Relaxed structures from a DFT study of trifluoroacetylacetone (enol) adsorbed on β-Si3N4(0001) with 6.0 NH2 and 6.0 NH per nm²

They can include metastable forms and reference structures, such as a clean host or a free molecule. Learned potentials proposed many of the starting structures, and made any amorphous part.

A slab (C5F3H50N69O2Si45), relaxed in r2SCAN+rVV10 with the first 60 atoms held:
174
Lattice="13.1581 0 0 -6.5791 11.3953 0 0 0 30" pbc="T T F"
H 10.907 0.976 5
H 6.859 1.361 5
H 1.971 1.461 5
H 4.328 4.775 5
H 0.28 5.159 5
H 8.55 5.26 5
H -2.251 8.573 5
H 6.859 8.957 5
H 1.971 9.058 5
H 4.546 1.866 5.36
H -0.657 2.727 5.36
H 9.268 3.005 5.359
H -2.033 5.664 5.36
H 5.922 6.525 5.36
H 2.689 6.803 5.359
H 4.546 9.463 5.36
H -0.657 10.323 5.36
H -3.89 10.602 5.359
N 8.772 0 6.197
Si 10.487 0.212 6.197
Si 7.731 1.379 6.197
Si 1.52 2.207 6.197
N -0.203 2.392 6.197
N 4.609 2.426 6.197
N 8.752 2.779 6.197
N 2.193 3.798 6.197
Si 3.908 4.011 6.197
Si 1.152 5.177 6.197
Si 8.099 6.006 6.197
N -1.97 6.225 6.197
N 6.376 6.191 6.197
N 2.173 6.577 6.197
N -4.386 7.597 6.197
Si -2.672 7.809 6.197
Si 7.731 8.975 6.197
Si 1.52 9.804 6.197
N -0.203 9.989 6.197
N 4.609 10.023 6.197
N -4.406 10.375 6.197
N 4.386 0 7.649
N 10.985 1.02 7.649
N 1.97 1.372 7.649
N 6.782 1.406 7.649
Si 5.059 1.591 7.649
Si -1.152 2.42 7.649
Si 9.251 3.586 7.649
N -2.193 3.799 7.649
N 4.406 4.818 7.649
N 0.203 5.205 7.649
N 8.549 5.171 7.649
Si -1.52 5.389 7.649
Si 5.427 6.218 7.649
Si 2.672 7.384 7.649
N 4.386 7.597 7.649
N -2.173 8.617 7.649
N 1.97 8.969 7.649
N 6.782 9.003 7.649
Si 5.059 9.188 7.649
Si -1.152 10.017 7.649
Si -3.908 11.183 7.649
N 8.773 0 9.131
Si 10.493 0.2 9.102
Si 7.738 1.39 9.102
Si 1.506 2.208 9.102
N -0.219 2.392 9.095
N 4.617 2.412 9.095
N 8.761 2.792 9.095
N 2.193 3.798 9.131
Si 3.915 3.998 9.102
Si 1.16 5.188 9.1
Si 8.085 6.006 9.102
N -1.962 6.211 9.096
N 6.36 6.19 9.094
N 2.18 6.59 9.095
N -4.386 7.597 9.13
Si -2.665 7.797 9.103
Si 7.738 8.987 9.102
Si 1.505 9.804 9.102
N -0.219 9.988 9.095
N 4.618 10.01 9.095
N -4.399 10.389 9.095
N 10.99 1.003 10.557
N 1.953 1.375 10.556
N 6.795 1.417 10.556
Si 5.076 1.585 10.557
Si -1.163 2.409 10.557
Si 9.245 3.601 10.556
N 4.412 4.801 10.556
N 0.215 5.215 10.553
N 8.531 5.174 10.556
Si -1.505 5.387 10.558
Si 5.416 6.207 10.556
Si 2.668 7.4 10.555
N 4.386 7.597 10.648
N -2.167 8.597 10.557
N 1.953 8.972 10.556
N 6.795 9.016 10.556
Si 5.076 9.184 10.557
Si -1.163 10.003 10.558
Si -3.912 11.197 10.556
N -2.193 3.799 10.654
N -2.193 11.394 10.65
N -0.155 2.419 11.938
N 4.566 2.452 11.938
N 8.754 2.718 11.935
N 6.421 6.221 11.937
N -2.011 6.253 11.944
N 2.175 6.521 11.936
N -0.156 10.014 11.939
N 4.564 10.049 11.94
N -4.409 10.323 11.939
Si 10.476 0.225 12.017
Si 7.722 1.358 12.02
Si 1.541 2.206 12.02
Si 3.902 4.024 12.02
Si 1.149 5.157 12.008
Si 8.115 6.007 12.019
Si -2.681 7.826 12.025
Si 7.723 8.958 12.021
Si 1.539 9.801 12.022
N 2.196 3.796 12.181
N -4.385 7.596 12.182
N 2.194 11.392 12.185
H 4.153 1.819 12.623
H 9.508 2.676 12.62
H -0.494 3.093 12.623
H -2.437 5.622 12.622
H 2.932 6.475 12.618
H 6.082 6.899 12.618
H 4.146 9.416 12.622
H -3.648 10.276 12.616
H -0.496 10.69 12.622
N 10.924 1.127 13.431
N 6.724 1.287 13.428
N 2.1 1.377 13.428
N 4.338 4.927 13.427
N 0.153 5.095 13.43
N 8.668 5.161 13.418
N -2.25 8.732 13.424
N 6.724 8.882 13.428
N 2.104 8.97 13.428
H 8.339 4.21 13.517
H 1.796 0.424 13.567
H 11.913 1.299 13.551
H 6.059 2.031 13.578
H 5.316 5.14 13.56
H -0.478 5.876 13.557
H 1.791 8.019 13.559
H -1.284 8.972 13.586
H 6.057 9.624 13.577
H 10.512 0.762 14.28
H 7.201 1.031 14.281
H 2.059 1.912 14.283
H 3.912 4.602 14.284
H 0.713 4.949 14.26
H 8.578 5.667 14.29
H -2.743 8.523 14.279
H 7.208 8.634 14.28
H 2.016 9.501 14.283
H -2.153 3.826 14.751
C 10.654 3.908 15.785
H 9.666 3.461 15.86
F -0.241 9.358 15.883
C -2.549 5.348 16.166
H -0.363 5.589 16.175
O 9.515 5.932 16.339
C -1.315 6.078 16.304
H -1.788 3.367 16.408
F 0.967 7.623 16.366
H -3.219 7.325 16.631
C -1.38 7.411 16.563
O -2.5 8.068 16.735
C -0.151 8.287 16.688
F -0.015 8.738 17.944

A slab (C5F3H50N69O2Si45), relaxed in r2SCAN+rVV10 with the first 60 atoms held:
174
Lattice="13.1581 0 0 -6.5791 11.3953 0 0 0 30" pbc="T T F"
H 10.907 0.976 5
H 6.859 1.361 5
H 1.971 1.461 5
H 4.328 4.775 5
H 0.28 5.159 5
H 8.55 5.26 5
H -2.251 8.573 5
H 6.859 8.957 5
H 1.971 9.058 5
H 4.546 1.866 5.36
H -0.657 2.727 5.36
H 9.268 3.005 5.359
H -2.033 5.664 5.36
H 5.922 6.525 5.36
H 2.689 6.803 5.359
H 4.546 9.463 5.36
H -0.657 10.323 5.36
H -3.89 10.602 5.359
N 8.772 0 6.197
Si 10.487 0.212 6.197
Si 7.731 1.379 6.197
Si 1.52 2.207 6.197
N -0.203 2.392 6.197
N 4.609 2.426 6.197
N 8.752 2.779 6.197
N 2.193 3.798 6.197
Si 3.908 4.011 6.197
Si 1.152 5.177 6.197
Si 8.099 6.006 6.197
N -1.97 6.225 6.197
N 6.376 6.191 6.197
N 2.173 6.577 6.197
N -4.386 7.597 6.197
Si -2.672 7.809 6.197
Si 7.731 8.975 6.197
Si 1.52 9.804 6.197
N -0.203 9.989 6.197
N 4.609 10.023 6.197
N -4.406 10.375 6.197
N 4.386 0 7.649
N 10.985 1.02 7.649
N 1.97 1.372 7.649
N 6.782 1.406 7.649
Si 5.059 1.591 7.649
Si -1.152 2.42 7.649
Si 9.251 3.586 7.649
N -2.193 3.799 7.649
N 4.406 4.818 7.649
N 0.203 5.205 7.649
N 8.549 5.171 7.649
Si -1.52 5.389 7.649
Si 5.427 6.218 7.649
Si 2.672 7.384 7.649
N 4.386 7.597 7.649
N -2.173 8.617 7.649
N 1.97 8.969 7.649
N 6.782 9.003 7.649
Si 5.059 9.188 7.649
Si -1.152 10.017 7.649
Si -3.908 11.183 7.649
N 8.771 0.001 9.132
Si 10.492 0.201 9.102
Si 7.737 1.391 9.102
Si 1.506 2.208 9.101
N -0.219 2.391 9.095
N 4.617 2.412 9.096
N 8.759 2.793 9.095
N 2.193 3.798 9.13
Si 3.914 3.999 9.102
Si 1.159 5.189 9.102
Si 8.085 6.007 9.102
N -1.962 6.212 9.094
N 6.36 6.191 9.094
N 2.181 6.591 9.095
N -4.386 7.597 9.132
Si -2.665 7.798 9.103
Si 7.738 8.987 9.102
Si 1.505 9.804 9.102
N -0.219 9.989 9.096
N 4.618 10.011 9.095
N -4.398 10.389 9.095
N 10.989 1.003 10.556
N 1.952 1.375 10.556
N 6.793 1.421 10.557
Si 5.073 1.587 10.558
Si -1.164 2.409 10.555
Si 9.246 3.603 10.556
N -2.194 3.799 10.648
N 4.413 4.802 10.554
N 0.215 5.217 10.556
N 8.529 5.175 10.558
Si -1.504 5.386 10.555
Si 5.416 6.209 10.555
Si 2.667 7.4 10.557
N 4.386 7.598 10.648
N -2.168 8.598 10.557
N 1.953 8.974 10.556
N 6.795 9.018 10.557
Si 5.075 9.185 10.557
Si -1.163 10.003 10.559
Si -3.912 11.197 10.557
N 4.386 -0.001 10.652
N -0.161 2.421 11.938
N 4.558 2.452 11.941
N 8.756 2.724 11.939
N 6.422 6.227 11.937
N -2.016 6.251 11.937
N 2.176 6.521 11.938
N -0.155 10.015 11.94
N 4.563 10.049 11.94
N -4.407 10.327 11.942
Si 10.477 0.227 12.019
Si 7.725 1.362 12.015
Si 1.534 2.21 12.015
Si 3.895 4.03 12.018
Si 1.145 5.16 12.019
Si 8.116 6.011 12.019
Si -2.68 7.823 12.023
Si 7.725 8.962 12.021
Si 1.54 9.804 12.02
N 8.772 0.001 12.185
N 2.192 3.796 12.174
N -4.386 7.599 12.185
H 4.134 1.823 12.621
H 9.519 2.669 12.614
H -0.495 3.104 12.617
H -2.421 5.618 12.625
H 2.929 6.472 12.624
H 6.088 6.915 12.612
H 4.138 9.416 12.617
H -3.655 10.291 12.63
H -0.503 10.677 12.633
N 10.915 1.13 13.428
N 6.721 1.307 13.425
N 2.074 1.379 13.439
N 4.334 4.937 13.421
N 0.148 5.088 13.43
N 8.672 5.175 13.427
N -2.241 8.722 13.425
N 6.723 8.891 13.429
N 2.113 8.973 13.423
H 6.046 2.053 13.528
H 5.315 5.172 13.495
H 1.713 0.444 13.572
H 11.895 1.342 13.553
H 8.386 4.215 13.553
H -0.509 5.843 13.57
H 1.799 8.021 13.554
H -1.266 8.929 13.579
H 6.049 9.633 13.555
H 10.499 0.786 14.283
H 7.225 1.132 14.284
H 1.955 1.943 14.273
H 4.007 4.483 14.266
H 0.66 4.886 14.278
H 8.64 5.706 14.285
H -2.711 8.467 14.281
H 7.224 8.697 14.285
H 2.031 9.505 14.277
H 3.834 1.025 15.2
O 4.104 0.083 15.443
O 4.085 2.617 15.51
F -0.13 9.752 15.591
H 6.522 4.103 15.723
C 5.135 0.196 16.237
C 5.116 2.609 16.207
C 5.812 3.895 16.532
H 5.098 4.716 16.563
C -0.853 10.247 16.613
C 5.685 1.366 16.662
F -1.808 9.357 16.903
H 6.549 1.353 17.308
H 6.374 3.836 17.464
F -0.037 10.342 17.672

A slab (C5F3H50N69O2Si45), relaxed in r2SCAN+rVV10 with the first 60 atoms held:
174
Lattice="13.1581 0 0 -6.5791 11.3953 0 0 0 30" pbc="T T F"
H 10.907 0.976 5
H 6.859 1.361 5
H 1.971 1.461 5
H 4.328 4.775 5
H 0.28 5.159 5
H 8.55 5.26 5
H -2.251 8.573 5
H 6.859 8.957 5
H 1.971 9.058 5
H 4.546 1.866 5.36
H -0.657 2.727 5.36
H 9.268 3.005 5.359
H -2.033 5.664 5.36
H 5.922 6.525 5.36
H 2.689 6.803 5.359
H 4.546 9.463 5.36
H -0.657 10.323 5.36
H -3.89 10.602 5.359
N 8.772 0 6.197
Si 10.487 0.212 6.197
Si 7.731 1.379 6.197
Si 1.52 2.207 6.197
N -0.203 2.392 6.197
N 4.609 2.426 6.197
N 8.752 2.779 6.197
N 2.193 3.798 6.197
Si 3.908 4.011 6.197
Si 1.152 5.177 6.197
Si 8.099 6.006 6.197
N -1.97 6.225 6.197
N 6.376 6.191 6.197
N 2.173 6.577 6.197
N -4.386 7.597 6.197
Si -2.672 7.809 6.197
Si 7.731 8.975 6.197
Si 1.52 9.804 6.197
N -0.203 9.989 6.197
N 4.609 10.023 6.197
N -4.406 10.375 6.197
N 4.386 0 7.649
N 10.985 1.02 7.649
N 1.97 1.372 7.649
N 6.782 1.406 7.649
Si 5.059 1.591 7.649
Si -1.152 2.42 7.649
Si 9.251 3.586 7.649
N -2.193 3.799 7.649
N 4.406 4.818 7.649
N 0.203 5.205 7.649
N 8.549 5.171 7.649
Si -1.52 5.389 7.649
Si 5.427 6.218 7.649
Si 2.672 7.384 7.649
N 4.386 7.597 7.649
N -2.173 8.617 7.649
N 1.97 8.969 7.649
N 6.782 9.003 7.649
Si 5.059 9.188 7.649
Si -1.152 10.017 7.649
Si -3.908 11.183 7.649
N 8.772 0.001 9.132
Si 10.493 0.201 9.103
Si 7.738 1.391 9.102
Si 1.506 2.21 9.098
N -0.219 2.392 9.095
N 4.617 2.413 9.095
N 8.76 2.793 9.096
N 2.193 3.8 9.13
Si 3.914 3.999 9.102
Si 1.159 5.19 9.102
Si 8.085 6.006 9.102
N -1.962 6.211 9.095
N 6.36 6.189 9.095
N 2.181 6.591 9.095
N -4.386 7.596 9.129
Si -2.665 7.797 9.101
Si 7.738 8.986 9.102
Si 1.506 9.805 9.102
N -0.219 9.989 9.095
N 4.617 10.01 9.095
N -4.399 10.389 9.095
N 1.957 1.378 10.549
N 10.99 1.004 10.558
N 6.794 1.418 10.557
Si 5.074 1.586 10.556
Si -1.163 2.409 10.557
Si 9.246 3.603 10.559
N 4.412 4.802 10.556
N 0.217 5.217 10.557
N 8.532 5.176 10.557
Si -1.504 5.388 10.559
Si 5.417 6.207 10.557
Si 2.668 7.401 10.557
N -2.17 8.6 10.554
N 1.955 8.975 10.556
N 6.794 9.015 10.554
Si 5.074 9.184 10.556
Si -1.164 10.003 10.557
Si -3.913 11.198 10.556
N 4.385 -0.001 10.654
N -2.193 3.8 10.653
N 4.386 7.596 10.65
N -0.154 2.417 11.938
N 4.565 2.454 11.939
N 8.752 2.725 11.942
N 6.423 6.215 11.94
N -2.011 6.258 11.939
N 2.171 6.526 11.939
N -0.152 10.013 11.934
N 4.566 10.05 11.939
N -4.416 10.329 11.94
Si 10.481 0.228 12.023
Si 7.726 1.36 12.016
Si 1.54 2.213 12.006
Si 3.899 4.028 12.02
Si 1.143 5.163 12.022
Si 8.119 6.011 12.02
Si -2.683 7.828 12.021
Si 7.718 8.961 12.019
Si 1.542 9.805 12.02
N 8.775 0 12.186
N 2.195 3.8 12.182
N -4.387 7.602 12.177
H 4.142 1.822 12.618
H 9.51 2.678 12.622
H -0.494 3.091 12.624
H -2.422 5.627 12.626
H 2.925 6.487 12.624
H 6.084 6.894 12.621
H 4.162 9.417 12.627
H -3.659 10.284 12.621
H -0.502 10.671 12.628
N 10.92 1.129 13.431
N 6.721 1.302 13.435
N 2.11 1.375 13.413
N 4.337 4.927 13.429
N 0.144 5.085 13.428
N 8.687 5.185 13.427
N -2.246 8.735 13.418
N 6.723 8.877 13.431
N 2.099 8.976 13.43
H 1.753 0.438 13.549
H 6.08 2.078 13.541
H 11.9 1.331 13.566
H 8.381 4.235 13.576
H 5.313 5.14 13.572
H -0.526 5.825 13.579
H 1.784 8.028 13.577
H -1.272 8.907 13.608
H 6.069 9.63 13.595
H 10.503 0.794 14.288
H 7.261 1.165 14.281
H 2.023 1.926 14.256
H 3.886 4.63 14.282
H 0.617 4.827 14.282
H 8.661 5.728 14.278
H -2.798 8.599 14.253
H 7.24 8.643 14.268
H 2.068 9.518 14.282
H -1.782 11.381 14.936
O -4.163 9.992 15.698
F -0.48 2.452 15.866
H -5.599 10.456 15.852
C -2.031 11.024 15.944
H -1.622 10.021 16.049
C -3.517 10.996 16.071
O -6.299 11.166 16.113
C 1.01 0.769 16.538
C 2.37 0.76 16.578
H 5.004 0.309 16.663
H 2.914 1.625 16.924
C 0.183 1.976 16.932
F 0.949 2.966 17.412
F -0.72 1.658 17.868

A slab (C5F3H50N69O2Si45), relaxed in r2SCAN+rVV10 with the first 60 atoms held:
174
Lattice="13.1581 0 0 -6.5791 11.3953 0 0 0 30" pbc="T T F"
H 10.907 0.976 5
H 6.859 1.361 5
H 1.971 1.461 5
H 4.328 4.775 5
H 0.28 5.159 5
H 8.55 5.26 5
H -2.251 8.573 5
H 6.859 8.957 5
H 1.971 9.058 5
H 4.546 1.866 5.36
H -0.657 2.727 5.36
H 9.268 3.005 5.359
H -2.033 5.664 5.36
H 5.922 6.525 5.36
H 2.689 6.803 5.359
H 4.546 9.463 5.36
H -0.657 10.323 5.36
H -3.89 10.602 5.359
N 8.772 0 6.197
Si 10.487 0.212 6.197
Si 7.731 1.379 6.197
Si 1.52 2.207 6.197
N -0.203 2.392 6.197
N 4.609 2.426 6.197
N 8.752 2.779 6.197
N 2.193 3.798 6.197
Si 3.908 4.011 6.197
Si 1.152 5.177 6.197
Si 8.099 6.006 6.197
N -1.97 6.225 6.197
N 6.376 6.191 6.197
N 2.173 6.577 6.197
N -4.386 7.597 6.197
Si -2.672 7.809 6.197
Si 7.731 8.975 6.197
Si 1.52 9.804 6.197
N -0.203 9.989 6.197
N 4.609 10.023 6.197
N -4.406 10.375 6.197
N 4.386 0 7.649
N 10.985 1.02 7.649
N 1.97 1.372 7.649
N 6.782 1.406 7.649
Si 5.059 1.591 7.649
Si -1.152 2.42 7.649
Si 9.251 3.586 7.649
N -2.193 3.799 7.649
N 4.406 4.818 7.649
N 0.203 5.205 7.649
N 8.549 5.171 7.649
Si -1.52 5.389 7.649
Si 5.427 6.218 7.649
Si 2.672 7.384 7.649
N 4.386 7.597 7.649
N -2.173 8.617 7.649
N 1.97 8.969 7.649
N 6.782 9.003 7.649
Si 5.059 9.188 7.649
Si -1.152 10.017 7.649
Si -3.908 11.183 7.649
N 8.771 0.001 9.132
Si 10.492 0.201 9.102
Si 7.737 1.391 9.102
Si 1.506 2.208 9.101
N -0.219 2.391 9.095
N 4.617 2.412 9.096
N 8.759 2.793 9.095
N 2.193 3.799 9.129
Si 3.914 3.999 9.101
Si 1.159 5.189 9.102
Si 8.085 6.007 9.102
N -1.962 6.212 9.094
N 6.361 6.191 9.094
N 2.181 6.591 9.095
N -4.386 7.597 9.132
Si -2.665 7.798 9.103
Si 7.738 8.987 9.102
Si 1.505 9.805 9.102
N -0.219 9.989 9.096
N 4.618 10.011 9.095
N -4.398 10.389 9.095
N 10.989 1.004 10.556
N 1.952 1.375 10.556
N 6.793 1.422 10.557
Si 5.073 1.587 10.558
Si -1.164 2.41 10.555
Si 9.246 3.603 10.556
N -2.194 3.799 10.647
N 4.413 4.802 10.553
N 0.216 5.217 10.556
N 8.529 5.175 10.558
Si -1.503 5.386 10.555
Si 5.416 6.209 10.555
Si 2.667 7.4 10.557
N 4.386 7.598 10.648
N -2.168 8.599 10.557
N 1.953 8.974 10.556
N 6.796 9.018 10.558
Si 5.076 9.185 10.557
Si -1.163 10.004 10.559
Si -3.912 11.197 10.558
N 4.386 -0.001 10.652
N -0.161 2.421 11.938
N 4.558 2.453 11.941
N 8.757 2.725 11.939
N 6.422 6.227 11.937
N -2.015 6.251 11.937
N 2.175 6.522 11.938
N -0.155 10.015 11.94
N 4.563 10.05 11.94
N -4.407 10.327 11.942
Si 10.477 0.227 12.019
Si 7.726 1.363 12.015
Si 1.534 2.21 12.015
Si 3.895 4.031 12.017
Si 1.145 5.16 12.018
Si 8.116 6.011 12.019
Si -2.68 7.823 12.023
Si 7.725 8.962 12.02
Si 1.54 9.804 12.02
N 8.773 0.001 12.185
N 2.192 3.796 12.174
N -4.386 7.599 12.185
H 4.135 1.823 12.621
H 9.519 2.67 12.614
H -0.495 3.104 12.617
H -2.421 5.618 12.625
H 2.929 6.471 12.624
H 6.088 6.914 12.612
H 4.138 9.417 12.617
H -3.655 10.291 12.63
H -0.502 10.677 12.633
N 10.915 1.13 13.428
N 6.722 1.309 13.425
N 2.073 1.379 13.44
N 4.333 4.939 13.42
N 0.148 5.088 13.43
N 8.671 5.175 13.427
N -2.24 8.722 13.425
N 6.723 8.891 13.429
N 2.114 8.972 13.422
H 6.048 2.057 13.528
H 5.314 5.173 13.496
H 1.712 0.444 13.572
H 11.895 1.342 13.553
H 8.385 4.216 13.554
H -0.508 5.843 13.571
H 1.801 8.021 13.554
H -1.265 8.93 13.579
H 6.049 9.633 13.555
H 10.499 0.787 14.283
H 7.228 1.138 14.284
H 1.953 1.943 14.272
H 4.001 4.489 14.265
H 0.66 4.884 14.278
H 8.64 5.706 14.285
H -2.709 8.468 14.282
H 7.224 8.696 14.285
H 2.034 9.504 14.277
H 3.833 1.036 15.194
O 4.118 0.099 15.436
O 4.061 2.636 15.513
F -0.11 9.793 15.575
H 6.487 4.151 15.751
C 5.147 0.227 16.232
C 5.09 2.639 16.212
C 5.766 3.934 16.547
H 5.041 4.746 16.566
C -0.824 10.285 16.604
C 5.678 1.403 16.661
F -1.768 9.387 16.907
H 6.542 1.399 17.308
H 6.312 3.882 17.488
F 0.003 10.389 17.653

A slab (C5F3H50N69O2Si45), relaxed in r2SCAN+rVV10 with the first 60 atoms held:
174
Lattice="13.1581 0 0 -6.5791 11.3953 0 0 0 30" pbc="T T F"
H 10.907 0.976 5
H 6.859 1.361 5
H 1.971 1.461 5
H 4.328 4.775 5
H 0.28 5.159 5
H 8.55 5.26 5
H -2.251 8.573 5
H 6.859 8.957 5
H 1.971 9.058 5
H 4.546 1.866 5.36
H -0.657 2.727 5.36
H 9.268 3.005 5.359
H -2.033 5.664 5.36
H 5.922 6.525 5.36
H 2.689 6.803 5.359
H 4.546 9.463 5.36
H -0.657 10.323 5.36
H -3.89 10.602 5.359
N 8.772 0 6.197
Si 10.487 0.212 6.197
Si 7.731 1.379 6.197
Si 1.52 2.207 6.197
N -0.203 2.392 6.197
N 4.609 2.426 6.197
N 8.752 2.779 6.197
N 2.193 3.798 6.197
Si 3.908 4.011 6.197
Si 1.152 5.177 6.197
Si 8.099 6.006 6.197
N -1.97 6.225 6.197
N 6.376 6.191 6.197
N 2.173 6.577 6.197
N -4.386 7.597 6.197
Si -2.672 7.809 6.197
Si 7.731 8.975 6.197
Si 1.52 9.804 6.197
N -0.203 9.989 6.197
N 4.609 10.023 6.197
N -4.406 10.375 6.197
N 4.386 0 7.649
N 10.985 1.02 7.649
N 1.97 1.372 7.649
N 6.782 1.406 7.649
Si 5.059 1.591 7.649
Si -1.152 2.42 7.649
Si 9.251 3.586 7.649
N -2.193 3.799 7.649
N 4.406 4.818 7.649
N 0.203 5.205 7.649
N 8.549 5.171 7.649
Si -1.52 5.389 7.649
Si 5.427 6.218 7.649
Si 2.672 7.384 7.649
N 4.386 7.597 7.649
N -2.173 8.617 7.649
N 1.97 8.969 7.649
N 6.782 9.003 7.649
Si 5.059 9.188 7.649
Si -1.152 10.017 7.649
Si -3.908 11.183 7.649
N 8.771 0 9.125
Si 10.491 0.203 9.102
Si 7.737 1.389 9.104
Si 1.502 2.205 9.104
N -0.222 2.393 9.096
N 4.621 2.415 9.099
N 8.757 2.793 9.095
N 2.194 3.796 9.123
Si 3.911 3.996 9.088
Si 1.155 5.183 9.103
Si 8.088 6.006 9.103
N -1.964 6.21 9.095
N 6.361 6.192 9.095
N 2.184 6.584 9.099
N -4.386 7.596 9.128
Si -2.664 7.797 9.103
Si 7.741 8.988 9.1
Si 1.505 9.806 9.102
N -0.221 9.986 9.097
N 4.619 10.014 9.093
N -4.398 10.39 9.097
N 4.407 4.814 10.543
Si 5.416 6.221 10.548
N 10.988 1.002 10.555
N 1.948 1.378 10.557
N 6.799 1.411 10.559
Si 5.084 1.583 10.561
Si -1.168 2.41 10.559
Si 9.238 3.598 10.561
N 0.212 5.203 10.554
N 8.516 5.171 10.561
Si -1.507 5.383 10.558
Si 2.671 7.404 10.551
N 4.39 7.607 10.642
N -2.175 8.598 10.558
N 1.96 8.978 10.557
N 6.797 9.011 10.554
Si 5.08 9.193 10.551
Si -1.168 10.002 10.559
Si -3.914 11.204 10.561
N 4.386 0.002 10.653
N 10.957 3.799 10.65
N -0.167 2.413 11.941
N 4.587 2.471 11.94
N 8.737 2.725 11.941
Si 3.849 3.994 11.943
N -2.015 6.252 11.938
N 2.176 6.516 11.923
N -0.164 10.002 11.941
N 4.571 10.055 11.936
N -4.412 10.33 11.941
Si 10.477 0.232 12.022
Si 7.715 1.357 12.038
Si 1.524 2.196 12.032
Si 1.127 5.167 12.03
Si 8.113 6.003 12.027
N 6.4 6.226 11.961
Si -2.686 7.823 12.027
Si 7.728 8.966 12.017
Si 1.53 9.811 12.015
N 2.177 3.798 12.142
N 8.763 7.593 12.177
N 2.199 11.389 12.168
H 9.481 2.705 12.638
H -0.51 3.065 12.645
H -2.402 5.62 12.637
H 6.13 7.005 12.57
H 4.219 9.414 12.641
H -3.666 10.304 12.636
H -0.495 10.691 12.619
H 4.235 1.855 12.673
H 2.502 6.952 12.776
H 5.382 5.21 13.251
N 10.907 1.122 13.433
N 6.753 1.226 13.445
N 2.099 1.407 13.436
N 8.657 5.172 13.434
N -2.27 8.728 13.428
N 6.717 8.878 13.422
N 4.462 4.792 13.457
N 0.189 5.118 13.464
N 2.031 8.962 13.455
H 1.815 0.464 13.645
H 11.879 1.322 13.613
H 8.335 4.228 13.591
H -0.491 5.849 13.61
H -1.315 9.002 13.592
H 6.093 9.656 13.585
H 6.085 1.909 13.776
H 3.833 5.495 13.834
H 1.401 8.24 13.783
H 7.208 0.794 14.237
H 4.522 4.049 14.214
H 2.221 9.589 14.226
H 10.407 0.884 14.278
H 2.203 1.97 14.27
H 0.77 4.96 14.288
H 8.633 5.714 14.286
H -2.752 8.499 14.285
H 7.216 8.636 14.267
O 4.778 2.746 15.108
O 2.452 4.509 15.388
F -2.077 11.297 15.469
C 4.122 2.18 16.018
C 2.16 3.701 16.289
C 4.728 0.824 16.434
H 0.029 3.716 16.359
F 6.064 0.911 16.58
C 2.936 2.553 16.637
C 0.862 3.911 17.041
H 0.789 4.957 17.343
H 2.564 1.915 17.424
F 4.238 0.318 17.578
H 0.757 3.268 17.912
